Relaxed structures from a DFT study of these cases:
- Re (P63/mmc)
- pseudomorphic Re on Ti(0001)

They can include metastable forms and reference structures, such as a clean host or a free molecule. Learned potentials proposed many of the starting structures, and made any amorphous part.

Whole layers (ReTi8, net moment 1.3 μB), relaxed in r2SCAN+rVV10 with the first 2 atoms held:
9
Lattice="2.928 0 0 1.464 2.5357 0 0 0 38.2" pbc="T T F"
Ti 0 0 2
Ti 2.928 1.691 4.313
Ti 1.464 2.535 6.684
Ti 2.928 1.689 8.989
Ti 1.464 2.533 11.293
Ti 2.928 1.688 13.644
Ti 1.464 2.532 15.879
Ti 2.928 1.688 18.438
Re 1.464 2.533 20.226

Whole layers (ReTi8, net moment 1.3 μB), relaxed in r2SCAN+rVV10 with the first 2 atoms held:
9
Lattice="2.928 0 0 1.464 2.5357 0 0 0 38.2" pbc="T T F"
Ti 0 0 2
Ti 2.928 1.691 4.313
Ti 1.464 2.535 6.683
Ti 2.928 1.69 8.988
Ti 0 0 11.295
Ti 2.928 1.691 13.637
Ti 2.928 0.001 15.887
Ti 2.928 1.692 18.422
Re 1.464 0.847 20.224

Whole layers (ReTi8, net moment 1.3 μB), relaxed in r2SCAN+rVV10 with the first 2 atoms held:
9
Lattice="2.928 0 0 1.464 2.5357 0 0 0 38.2" pbc="T T F"
Ti 0 0 2
Ti 2.928 1.691 4.313
Ti 1.465 2.532 6.685
Ti 2.928 1.685 8.989
Ti 1.463 2.529 11.299
Ti 2.923 1.684 13.637
Ti 4.38 2.534 15.892
Ti 3.154 1.551 18.355
Re 2.414 0.287 20.285

Whole layers (ReTi8, net moment 0.7 μB), relaxed in PBEsol with the first 2 atoms held:
9
Lattice="2.9011 0 0 1.4506 2.5124 0 0 0 37.8489" pbc="T T F"
Ti 0 0 1.982
Ti 2.901 1.675 4.273
Ti 4.351 2.512 6.598
Ti 2.897 1.676 8.888
Ti 2.896 0 11.181
Ti 2.892 1.677 13.488
Ti 2.88 0.009 15.736
Ti 3.217 1.492 18.161
Re 2.476 0.245 20.101

Whole layers (ReTi8, net moment 0.6 μB), relaxed in rev-vdW-DF2 with the first 2 atoms held:
9
Lattice="2.9159 0 0 1.458 2.5253 0 0 0 38.0422" pbc="T T F"
Ti 0 0 1.992
Ti 2.916 1.683 4.295
Ti 2.913 0.003 6.633
Ti 2.908 1.69 8.936
Ti 2.906 0.009 11.242
Ti 2.9 1.696 13.561
Ti 2.888 0.02 15.821
Ti 3.211 1.516 18.256
Re 2.467 0.262 20.207

Whole layers (ReTi8, net moment 1.1 μB), relaxed in RPBE with the first 2 atoms held:
9
Lattice="2.9669 0 0 1.4835 2.5694 0 0 0 38.7077" pbc="T T F"
Ti 0 0 2.027
Ti 2.967 1.713 4.37
Ti 1.485 2.564 6.752
Ti 2.967 1.703 9.094
Ti 1.483 2.556 11.438
Ti 2.962 1.699 13.808
Ti 4.439 2.558 16.097
Ti 3.223 1.546 18.607
Re 2.471 0.267 20.555

Whole layers (Re2Ti8, net moment 1.3 μB), relaxed in r2SCAN+rVV10 with the first 2 atoms held:
10
Lattice="2.928 0 0 1.464 2.5357 0 0 0 38.2" pbc="T T F"
Ti 0 0 2
Ti 2.928 1.691 4.313
Ti 1.464 2.534 6.684
Ti 2.928 1.687 8.985
Ti 1.464 2.532 11.307
Ti 2.928 1.684 13.609
Ti 1.464 2.532 15.944
Ti 2.928 1.707 18.254
Re 1.464 1.769 20.483
Re 1.464 0.081 22.454

Whole layers (Re2Ti8, net moment 1.3 μB), relaxed in r2SCAN+rVV10 with the first 2 atoms held:
10
Lattice="2.928 0 0 1.464 2.5357 0 0 0 38.2" pbc="T T F"
Ti 0 0 2
Ti 2.928 1.691 4.313
Ti 2.928 0.004 6.681
Ti 2.928 1.695 8.983
Ti 2.928 0.009 11.301
Ti 2.928 1.699 13.608
Ti 2.928 0.002 15.931
Ti 2.928 1.732 18.245
Re 1.464 1.622 20.456
Re 2.928 0.768 22.427

Whole layers (Re2Ti8, net moment 1.3 μB), relaxed in r2SCAN+rVV10 with the first 2 atoms held:
10
Lattice="2.928 0 0 1.464 2.5357 0 0 0 38.2" pbc="T T F"
Ti 0 0 2
Ti 2.928 1.691 4.313
Ti 0.002 0.001 6.683
Ti 2.931 1.692 8.984
Ti 0.004 0.002 11.306
Ti 2.931 1.694 13.608
Ti 0.006 0.003 15.942
Ti 2.954 1.682 18.251
Re 2.277 0.382 20.479
Re 0.815 1.226 22.45

Whole layers (Re2Ti8, net moment 0.7 μB), relaxed in PBEsol with the first 2 atoms held:
10
Lattice="2.9011 0 0 1.4506 2.5124 0 0 0 37.8489" pbc="T T F"
Ti 0 0 1.982
Ti 2.901 1.675 4.273
Ti 0 0 6.596
Ti 2.901 1.674 8.888
Ti 2.901 0.002 11.183
Ti 2.901 1.677 13.474
Ti 1.451 2.505 15.778
Ti 2.901 1.717 18.073
Re 1.451 1.623 20.289
Re 2.901 0.777 22.273

Whole layers (Re2Ti8, net moment 0.6 μB), relaxed in rev-vdW-DF2 with the first 2 atoms held:
10
Lattice="2.9159 0 0 1.458 2.5253 0 0 0 38.0422" pbc="T T F"
Ti 0 0 1.992
Ti 2.916 1.683 4.295
Ti 0 0 6.632
Ti 2.916 1.681 8.938
Ti 0 0 11.246
Ti 2.916 1.683 13.55
Ti 1.458 2.516 15.87
Ti 2.916 1.716 18.174
Re 1.458 1.617 20.404
Re 2.916 0.766 22.401

Whole layers (Re2Ti8, net moment 1.1 μB), relaxed in RPBE with the first 2 atoms held:
10
Lattice="2.9669 0 0 1.4835 2.5694 0 0 0 38.7077" pbc="T T F"
Ti 0 0 2.027
Ti 2.967 1.713 4.37
Ti 1.483 2.567 6.752
Ti 2.967 1.706 9.096
Ti 1.483 2.562 11.447
Ti 2.967 1.703 13.792
Ti 1.483 2.552 16.151
Ti 2.967 1.732 18.502
Re 1.483 1.63 20.746
Re 2.967 0.763 22.733

Whole layers (Re3Ti8, net moment 1.3 μB), relaxed in r2SCAN+rVV10 with the first 2 atoms held:
11
Lattice="2.928 0 0 1.464 2.5357 0 0 0 38.2" pbc="T T F"
Ti 0 0 2
Ti 2.928 1.691 4.313
Ti 2.928 0.001 6.683
Ti 2.928 1.691 8.987
Ti 2.928 0.001 11.297
Ti 2.928 1.691 13.626
Ti 1.464 2.518 15.91
Ti 2.928 1.782 18.306
Re 1.464 1.679 20.4
Re 2.928 1.117 22.561
Re 1.464 1.908 24.548

Whole layers (Re3Ti8, net moment 0.7 μB), relaxed in PBEsol with the first 2 atoms held:
11
Lattice="2.9011 0 0 1.4506 2.5124 0 0 0 37.8489" pbc="T T F"
Ti 0 0 1.982
Ti 2.901 1.675 4.273
Ti 2.901 0.001 6.598
Ti 2.901 1.676 8.888
Ti 2.901 0.003 11.182
Ti 2.901 1.676 13.486
Ti 1.451 2.494 15.758
Ti 2.901 1.822 18.131
Re 1.451 1.881 20.229
Re 1.451 0.016 22.398
Re 1.451 1.737 24.407

Whole layers (Re3Ti8, net moment 0.6 μB), relaxed in rev-vdW-DF2 with the first 2 atoms held:
11
Lattice="2.9159 0 0 1.458 2.5253 0 0 0 38.0422" pbc="T T F"
Ti 0 0 1.992
Ti 2.916 1.683 4.295
Ti 1.458 2.525 6.633
Ti 2.916 1.682 8.936
Ti 1.458 2.524 11.243
Ti 2.916 1.68 13.557
Ti 1.458 2.499 15.844
Ti 2.916 1.82 18.225
Re 1.458 1.871 20.333
Re 1.458 0.013 22.519
Re 1.458 1.742 24.541

Whole layers (Re3Ti8, net moment 1.1 μB), relaxed in RPBE with the first 2 atoms held:
11
Lattice="2.9669 0 0 1.4835 2.5694 0 0 0 38.7077" pbc="T T F"
Ti 0 0 2.027
Ti 2.967 1.713 4.37
Ti 2.965 0.001 6.753
Ti 2.964 1.715 9.095
Ti 2.963 0.003 11.442
Ti 2.962 1.716 13.802
Ti 4.445 2.567 16.124
Ti 2.961 1.812 18.558
Re 1.477 1.914 20.678
Re 2.961 2.459 22.867
Re 1.477 1.649 24.868

Whole layers (Re3Ti8, net moment 1.3 μB), relaxed in r2SCAN+rVV10 with the first 2 atoms held:
11
Lattice="2.928 0 0 1.464 2.5357 0 0 0 38.2" pbc="T T F"
Ti 0 0 2
Ti 2.928 1.691 4.313
Ti 2.928 0.005 6.684
Ti 2.928 1.697 8.986
Ti 2.928 0.009 11.299
Ti 2.928 1.702 13.625
Ti 2.928 0.01 15.911
Ti 2.928 1.782 18.297
Re 1.464 1.825 20.394
Re 2.928 1.879 22.571
Re 1.464 1.004 24.527

Whole layers (Re3Ti8, net moment 1.3 μB), relaxed in r2SCAN+rVV10 with the first 2 atoms held:
11
Lattice="2.928 0 0 1.464 2.5357 0 0 0 38.2" pbc="T T F"
Ti 0 0 2
Ti 2.928 1.691 4.313
Ti 0 0 6.684
Ti 2.928 1.689 8.986
Ti 1.464 2.534 11.299
Ti 2.927 1.689 13.626
Ti 1.463 2.531 15.91
Ti 2.927 1.765 18.296
Re 1.463 1.794 20.393
Re 2.927 1.784 22.57
Re 1.463 0.899 24.525

Whole layers (ReTi8, net moment 0.3 μB), relaxed in r2SCAN+rVV10 with the first 2 atoms held:
9
Lattice="2.928 0 0 1.464 2.5357 0 0 0 38.2" pbc="T T F"
Ti 0 0 2
Ti 2.928 1.691 4.313
Ti 1.464 2.535 6.68
Ti 2.928 1.689 8.986
Ti 1.464 2.533 11.298
Ti 2.928 1.687 13.607
Ti 1.464 2.532 15.963
Re 2.928 1.687 18.008
Ti 1.464 2.532 19.941

Whole layers (ReTi8, net moment 2.8 μB), relaxed in r2SCAN+rVV10 with the first 2 atoms held:
9
Lattice="2.928 0 0 1.464 2.5357 0 0 0 38.2" pbc="T T F"
Ti 0 0 2
Ti 2.928 1.691 4.313
Ti 1.464 2.534 6.679
Ti 2.928 1.688 8.984
Ti 1.464 2.533 11.293
Ti 2.928 1.687 13.61
Ti 1.464 2.532 15.95
Re 2.928 1.686 17.965
Ti 1.464 0.84 19.9

Whole layers (ReTi8, net moment 2.6 μB), relaxed in r2SCAN+rVV10 with the first 2 atoms held:
9
Lattice="2.928 0 0 1.464 2.5357 0 0 0 38.2" pbc="T T F"
Ti 0 0 2
Ti 2.928 1.691 4.313
Ti 1.467 2.533 6.678
Ti 2.931 1.686 8.984
Ti 1.471 2.527 11.297
Ti 2.938 1.678 13.608
Ti 2.886 0.016 15.958
Re 3.602 1.292 18.061
Ti 2.882 0.017 20.073

Whole layers (ReTi8, net moment 0.7 μB), relaxed in PBEsol with the first 2 atoms held:
9
Lattice="2.9011 0 0 1.4506 2.5124 0 0 0 37.8489" pbc="T T F"
Ti 0 0 1.982
Ti 2.901 1.675 4.273
Ti 2.9 0.001 6.593
Ti 2.897 1.678 8.891
Ti 2.901 0.001 11.182
Ti 2.91 1.671 13.475
Ti 2.839 0.037 15.801
Re 3.571 1.29 17.911
Ti 2.851 0.031 19.924

Whole layers (ReTi8, net moment 0.6 μB), relaxed in rev-vdW-DF2 with the first 2 atoms held:
9
Lattice="2.9159 0 0 1.458 2.5253 0 0 0 38.0422" pbc="T T F"
Ti 0 0 1.992
Ti 2.916 1.683 4.295
Ti 2.913 0.002 6.628
Ti 2.909 1.688 8.939
Ti 2.911 0.004 11.24
Ti 2.916 1.685 13.549
Ti 2.847 0.041 15.883
Re 3.583 1.3 18.008
Ti 2.859 0.035 20.035

Whole layers (ReTi8, net moment 2.1 μB), relaxed in RPBE with the first 2 atoms held:
9
Lattice="2.9669 0 0 1.4835 2.5694 0 0 0 38.7077" pbc="T T F"
Ti 0 0 2.027
Ti 2.967 1.713 4.37
Ti 1.485 2.569 6.749
Ti 2.967 1.714 9.095
Ti 1.487 2.569 11.444
Ti 2.972 1.712 13.787
Ti 2.919 0.029 16.178
Re 3.646 1.322 18.309
Ti 2.912 0.033 20.345
